Relaxed surfaces of BaSi4O9 (P-6c2)

Miller indices refer to the conventional cell with roughly a = 6.5 Å, c = 9.4 Å. A slab's termination, or an adsorbate's site, needn't be the most stable one. Unless it was free, the lattice is the bulk crystal's, which may come from another functional.

A (10-11) slab (6 Ba, 54 O and 24 Si atoms), relaxed in r2SCAN with the first 50 atoms held:
84
Lattice="6.5106 0 0 3.2553 10.9413 0 0 0 33.0352" pbc="T T F"
Si 4.841 4.346 12.21
Si 3.255 7.067 12.234
O 4.721 7.939 12.732
O 3.968 5.547 12.815
Ba 3.255 1.112 13.04
O 1.472 3.867 13.007
O 9.013 10.873 13.055
O 5.401 3.544 13.544
O 2.542 7.267 13.849
O 6.872 8.876 13.776
Si 5.245 8.724 14.028
O 0.753 1.652 14.089
Si 6.914 3.217 14.089
O 4.721 10.237 14.114
Si 8.18 8.364 14.626
Si 6.511 0.144 14.65
O 5.045 1.016 15.148
O 9.053 9.565 15.231
O 5.039 7.885 15.423
O 7.263 3.95 15.471
Ba 3.255 5.13 15.456
O 7.621 7.562 15.96
O 2.894 1.952 16.192
O 0.713 0.344 16.265
Si 4.521 1.801 16.444
O 5.045 3.313 16.53
O 5.758 5.67 16.505
Si 6.107 7.234 16.505
Si 1.586 1.441 17.042
Si 6.511 4.162 17.066
O 7.224 2.642 17.647
O 7.976 5.033 17.564
O 4.727 0.962 17.839
O 5.758 7.968 17.887
Ba 3.255 9.148 17.872
O 2.145 0.639 18.376
O 3.617 5.97 18.608
O 5.797 4.362 18.681
Si 3.659 0.311 18.921
Si 1.989 5.819 18.86
O 7.976 7.331 18.946
O 7.263 9.688 18.922
Si 4.924 5.459 19.458
Si 6.511 8.18 19.482
O 5.045 9.051 19.98
O 5.797 6.66 20.063
O 4.008 1.044 20.303
Ba 6.511 2.225 20.288
O 1.784 4.979 20.255
O 4.365 4.657 20.792
O 8.137 10.695 8.018
O 5.322 10.282 8.768
Si 5.147 0.817 9.13
O 4.23 2.242 9.056
Ba 7.158 8.769 9.055
O 6.697 1.293 9.272
Si 1.406 0.327 9.779
Si 3.142 2.754 10.145
O 1.967 3.896 10.205
O 2.401 1.399 10.555
O 8.163 10.881 10.617
O 4.234 10.468 11.131
O 4.046 3.198 11.429
O 6.181 4.813 11.354
O 2.046 6.128 11.445
Si 7.819 4.682 11.531
O 2.584 8.499 11.47
Si 9.265 10.137 11.652
O 9.327 10.094 20.987
O 7.173 8.585 21.159
O 1.711 0.397 21.295
Si 4.413 9.765 21.269
Si 2.846 4.476 21.507
Si 3.104 1.123 21.683
O 2.754 2.722 21.727
Si 8.081 9.623 22.01
O 4.011 0.079 22.534
O 4.622 8.77 22.482
O 2.445 5.201 22.804
O 8.616 8.814 23.311
Ba 6.338 7.096 23.589
Si 3.719 9.198 23.918
O 3.745 10.764 23.869
O 4.371 8.119 24.866
